Relaxed structures: I41/a SrWO4(001) on I-4 Cu2ZnSnS4(100)

2 cells of SrWO4(001) on 1 of Cu2ZnSnS4(100), with [100] along [010]; the film is strained by −0.2% and −0.4% in the plane and +0.4% along its normal. The learned potential PET-MAD placed the film on the substrate, for up to three pairs of terminations. DFT then relaxed up to 6 Å on each side of the interface, with the rest of the substrate held and the rest of the film rigid, and the same atoms of each slab alone.

The interface (18 Cu, 56 O, 36 S, 9 Sn, 14 Sr, 14 W and 9 Zn atoms), relaxed in r2SCAN+rVV10:
156
Lattice="5.3958 0 0 0 10.7689 0 0 0 60.48" pbc="T T F"
S 3.938 6.584 7.423
S 1.429 9.623 7.358
Sn 2.661 8.156 8.671
Zn 5.148 5.97 9.122
Cu 0.255 10.191 9.065
Cu 2.686 2.675 9.89
S 1.24 1.166 10.216
S 4.138 4.163 10.268
S 4.058 9.38 10.346
S 1.423 6.748 10.366
Cu 2.729 5.372 11.643
Cu 0.019 8.05 11.627
Zn 2.709 10.719 11.64
Sn 0.029 2.676 11.731
S 4.102 6.687 12.943
S 1.262 9.462 12.981
S 3.975 1.28 13.105
S 1.463 4.11 13.077
Cu 0 0 14.369
Cu 2.698 2.692 14.369
Zn 0 5.385 14.369
Sn 2.698 8.077 14.369
S 1.393 1.3 15.639
S 3.968 4.085 15.674
S 1.305 6.684 15.797
S 4.125 9.469 15.762
Zn 2.698 0 17.067
Sn 0 2.692 17.067
Cu 2.698 5.385 17.067
Cu 0 8.077 17.067
S 4.091 6.684 18.337
S 1.27 9.469 18.372
S 4.003 1.3 18.494
S 1.428 4.085 18.46
Cu 0 0 19.765
Cu 2.698 2.692 19.765
Zn 0 5.385 19.765
Sn 2.698 8.077 19.765
S 1.393 1.3 21.035
S 3.968 4.085 21.07
S 1.305 6.684 21.192
S 4.125 9.469 21.158
Zn 2.698 0 22.463
Sn 0 2.692 22.463
Cu 2.698 5.385 22.463
Cu 0 8.077 22.463
S 4.091 6.684 23.733
S 1.27 9.469 23.768
S 4.003 1.3 23.89
S 1.428 4.085 23.856
Cu 0 0 25.161
Cu 2.698 2.692 25.161
Zn 0 5.385 25.161
Sn 2.698 8.077 25.161
S 1.386 1.317 26.388
S 3.959 4.078 26.475
S 4.155 9.443 26.536
S 1.357 6.639 26.605
Zn 2.769 0.072 27.753
Sn 0.092 2.78 27.859
Cu 5.373 7.983 27.85
Cu 2.679 5.253 28.001
S 1.248 9.567 28.977
S 4.13 6.636 29.195
S 4.082 1.284 29.282
S 1.151 4.28 29.414
Cu 2.661 2.827 29.593
Sn 2.551 8.096 30.321
Cu 5.067 10.351 30.301
Zn 4.908 6.803 31.508
S 1.689 6.469 31.797
S 4.178 9.058 31.832
O 4.319 5.929 33.27
O 4.417 0.944 33.486
O 1.174 4.169 33.517
O 1.333 10.01 33.473
Sr 2.688 7.987 34.339
Sr 2.72 2.465 34.426
W 0.042 5.14 34.438
W 0.072 10.706 34.487
O 0.871 6.465 35.325
O 4.586 9.347 35.293
O 4.487 3.969 35.411
O 0.941 1.104 35.558
O 3.567 1.093 36.347
O 1.866 3.971 36.328
O 3.508 6.508 36.28
O 1.915 9.328 36.359
W 2.699 5.25 37.27
Sr 5.388 7.934 37.3
W 2.697 10.627 37.314
Sr 0.003 2.557 37.37
O 1.471 0.634 38.349
O 3.944 4.493 38.297
O 1.45 6.025 38.276
O 3.955 9.854 38.31
O 3.978 1.807 39.303
O 1.42 3.308 39.303
O 3.978 7.192 39.303
O 1.42 8.692 39.303
W 2.7 2.558 40.299
Sr 0.001 5.249 40.301
W 2.7 7.942 40.299
Sr 0.001 10.633 40.301
O 1.916 1.306 41.301
O 3.486 3.803 41.306
O 1.916 6.69 41.301
O 3.486 9.188 41.306
O 4.614 1.306 42.27
O 0.789 3.802 42.266
O 4.614 6.69 42.27
O 0.789 9.186 42.266
W 0.001 2.557 43.272
Sr 2.699 5.249 43.271
W 0.001 7.941 43.272
Sr 2.699 10.634 43.271
O 1.278 1.805 44.27
O 4.118 3.309 44.268
O 1.278 7.19 44.27
O 4.118 8.693 44.268
O 4.118 0.616 45.249
O 1.28 4.499 45.25
O 4.118 6 45.249
O 1.28 9.884 45.25
Sr 2.699 2.556 46.248
W 0.002 5.25 46.246
Sr 2.699 7.941 46.248
W 0.002 10.634 46.246
O 4.614 3.998 47.248
O 4.614 9.383 47.248
O 0.788 1.111 47.253
O 0.788 6.495 47.253
O 3.479 1.124 48.24
O 1.923 3.989 48.239
O 3.479 6.509 48.24
O 1.923 9.374 48.239
Sr 0.002 2.557 49.233
W 2.699 5.249 49.233
Sr 0.002 7.942 49.233
W 2.699 10.634 49.233
O 1.435 0.674 50.204
O 3.968 4.446 50.201
O 1.435 6.058 50.204
O 3.968 9.831 50.201
O 3.999 1.698 51.208
O 1.409 3.423 51.195
O 3.999 7.083 51.208
O 1.409 8.808 51.195
W 2.7 2.562 52.122
W 2.7 7.947 52.122
Sr 0.004 5.251 52.167
Sr 0.004 10.635 52.167
O 1.85 1.384 53.122
O 3.542 3.749 53.121
O 1.85 6.768 53.122
O 3.542 9.133 53.121

The strained slab of I41/a SrWO4(001) alone (56 O, 14 Sr and 14 W atoms), relaxed in r2SCAN+rVV10:
84
Lattice="5.3958 0 0 0 10.7689 0 0 0 33.6" pbc="T T F"
O 4.23 0.693 6.963
O 1.169 4.388 6.963
O 4.23 6.077 6.963
O 1.169 9.773 6.963
Sr 2.702 2.543 7.91
Sr 2.702 7.927 7.91
W 0.003 5.234 7.979
W 0.003 10.619 7.979
O 0.883 1.137 8.899
O 4.521 3.95 8.904
O 0.883 6.521 8.899
O 4.521 9.334 8.904
O 3.52 1.117 9.857
O 1.884 3.967 9.856
O 3.52 6.502 9.857
O 1.884 9.351 9.856
W 2.703 5.233 10.824
W 2.703 10.617 10.824
Sr 0.005 2.541 10.855
Sr 0.005 7.926 10.855
O 1.453 0.617 11.834
O 3.952 4.463 11.836
O 1.453 6.002 11.834
O 3.952 9.847 11.836
O 3.982 1.789 12.832
O 1.425 3.29 12.832
O 3.982 7.174 12.832
O 1.425 8.674 12.832
W 2.704 2.539 13.829
Sr 0.005 5.231 13.83
W 2.704 7.924 13.829
Sr 0.005 10.615 13.83
O 1.921 1.288 14.83
O 3.49 3.785 14.835
O 1.921 6.672 14.83
O 3.49 9.169 14.835
O 4.618 1.287 15.799
O 0.793 3.784 15.795
O 4.618 6.672 15.799
O 0.793 9.168 15.795
W 0.005 2.539 16.801
Sr 2.704 5.231 16.8
W 0.005 7.923 16.801
Sr 2.704 10.615 16.8
O 1.282 1.787 17.799
O 4.123 3.291 17.798
O 1.282 7.172 17.799
O 4.123 8.675 17.798
O 4.123 0.598 18.779
O 1.284 4.481 18.779
O 4.123 5.982 18.779
O 1.284 9.866 18.779
Sr 2.703 2.538 19.777
W 0.006 5.232 19.776
Sr 2.703 7.923 19.777
W 0.006 10.616 19.776
O 0.792 1.093 20.782
O 4.619 3.98 20.777
O 0.792 6.477 20.782
O 4.619 9.364 20.777
O 3.483 1.106 21.769
O 1.927 3.971 21.768
O 3.483 6.49 21.769
O 1.927 9.356 21.768
Sr 0.006 2.539 22.762
W 2.704 5.231 22.762
Sr 0.006 7.924 22.762
W 2.704 10.616 22.762
O 1.439 0.656 23.733
O 3.972 4.428 23.731
O 1.439 6.04 23.733
O 3.972 9.812 23.731
O 4.003 1.68 24.738
O 1.413 3.405 24.724
O 4.003 7.065 24.738
O 1.413 8.79 24.724
W 2.705 2.544 25.651
Sr 0.009 5.233 25.696
W 2.705 7.929 25.651
Sr 0.009 10.617 25.696
O 1.854 1.366 26.651
O 3.546 3.731 26.65
O 1.854 6.75 26.651
O 3.546 9.115 26.65

The interface (18 Cu, 56 O, 36 S, 9 Sn, 14 Sr, 14 W and 9 Zn atoms), relaxed in r2SCAN+rVV10:
156
Lattice="5.3958 0 0 0 10.7689 0 0 0 60.48" pbc="T T F"
S 1.843 4.797 7.536
S 3.369 6.274 7.64
Sn 2.123 8.341 8.75
Zn 5.387 5.524 8.926
Cu 2.264 3.329 9.125
Cu 0.347 10.395 9.515
S 1.499 1.409 10.058
S 4.068 4.079 10.211
S 4.008 9.297 10.223
S 1.252 6.74 10.434
Cu 2.706 5.37 11.529
Zn 2.773 10.751 11.522
Sn 0.036 2.68 11.614
Cu 5.345 8.118 11.676
S 4.066 6.667 12.881
S 1.294 9.521 12.891
S 4.011 1.289 13.007
S 1.458 4.083 12.99
Cu 0 0 14.286
Cu 2.698 2.692 14.286
Zn 0 5.385 14.286
Sn 2.698 8.077 14.286
S 1.393 1.3 15.557
S 3.968 4.085 15.591
S 1.305 6.684 15.714
S 4.125 9.469 15.679
Zn 2.698 0 16.984
Sn 0 2.692 16.984
Cu 2.698 5.385 16.984
Cu 0 8.077 16.984
S 4.091 6.684 18.255
S 1.27 9.469 18.289
S 4.003 1.3 18.412
S 1.428 4.085 18.377
Cu 0 0 19.682
Cu 2.698 2.692 19.682
Zn 0 5.385 19.682
Sn 2.698 8.077 19.682
S 1.393 1.3 20.952
S 3.968 4.085 20.987
S 1.305 6.684 21.109
S 4.125 9.469 21.075
Zn 2.698 0 22.38
Sn 0 2.692 22.38
Cu 2.698 5.385 22.38
Cu 0 8.077 22.38
S 4.091 6.684 23.65
S 1.27 9.469 23.685
S 4.003 1.3 23.807
S 1.428 4.085 23.773
Cu 0 0 25.078
Cu 2.698 2.692 25.078
Zn 0 5.385 25.078
Sn 2.698 8.077 25.078
S 1.387 1.285 26.35
S 3.937 4.092 26.381
S 1.311 6.69 26.491
S 4.101 9.52 26.47
Sn 5.344 2.657 27.736
Cu 0.044 8.164 27.732
Cu 2.692 5.422 27.814
Zn 2.596 10.724 27.826
S 4.144 6.772 28.941
S 1.368 4.042 29.104
S 1.424 9.283 29.171
S 3.891 1.372 29.293
Cu 5.129 10.44 29.815
Cu 3.085 3.207 30.272
Zn 0.072 5.527 30.312
Sn 3.359 8.427 30.695
S 2.011 6.232 31.644
S 3.591 4.781 31.699
O 3.825 1.788 33.21
O 1.816 9.172 33.207
O 1.372 3.372 33.288
O 4.204 7.604 33.29
Sr 0.119 0.146 34.21
W 2.723 2.729 34.231
Sr 0.121 5.476 34.179
W 2.893 8.267 34.289
O 3.587 4.074 35.078
O 2.018 6.927 35.118
O 1.943 1.506 35.3
O 3.706 9.508 35.304
O 4.703 1.545 36.148
O 4.725 6.924 36.143
O 0.957 9.446 36.119
O 0.886 4.096 36.168
W 0.115 2.802 37.132
Sr 2.823 5.49 37.115
W 0.132 8.2 37.11
Sr 2.819 0.126 37.191
O 4.238 3.569 38.115
O 1.395 7.426 38.1
O 4.294 8.966 38.142
O 1.361 2.044 38.158
O 4.242 0.868 39.122
O 1.404 4.751 39.122
O 4.242 6.252 39.122
O 1.404 10.136 39.122
W 0.125 0.117 40.119
Sr 2.823 2.808 40.121
W 0.125 5.502 40.119
Sr 2.823 8.193 40.121
O 0.912 1.363 41.126
O 4.738 4.25 41.121
O 0.912 6.747 41.126
O 4.738 9.634 41.121
O 3.611 1.361 42.085
O 2.039 4.25 42.089
O 3.611 6.746 42.085
O 2.039 9.634 42.089
W 2.823 0.116 43.092
Sr 0.125 2.809 43.09
W 2.823 5.501 43.092
Sr 0.125 8.193 43.09
O 1.544 0.868 44.088
O 4.1 4.749 44.09
O 1.544 6.253 44.088
O 4.1 10.134 44.09
O 4.102 2.059 45.069
O 1.544 3.56 45.069
O 4.102 7.444 45.069
O 1.544 8.944 45.069
Sr 0.125 0.116 46.068
W 2.823 2.809 46.066
Sr 0.125 5.5 46.068
W 2.823 8.194 46.066
O 2.04 1.558 47.068
O 3.61 4.055 47.073
O 2.04 6.942 47.068
O 3.61 9.439 47.073
O 4.744 1.549 48.059
O 0.905 4.068 48.06
O 4.744 6.933 48.059
O 0.905 9.453 48.06
Sr 2.823 0.117 49.053
W 0.125 2.809 49.053
Sr 2.823 5.501 49.053
W 0.125 8.193 49.053
O 1.394 2.006 50.021
O 4.256 3.618 50.023
O 1.394 7.39 50.021
O 4.256 9.002 50.023
O 4.23 0.983 51.015
O 1.425 4.643 51.028
O 4.23 6.367 51.015
O 1.425 10.027 51.028
W 0.126 0.122 51.941
W 0.126 5.506 51.941
Sr 2.826 2.81 51.987
Sr 2.826 8.195 51.987
O 0.967 1.308 52.941
O 4.672 4.328 52.942
O 0.967 6.693 52.941
O 4.672 9.712 52.942
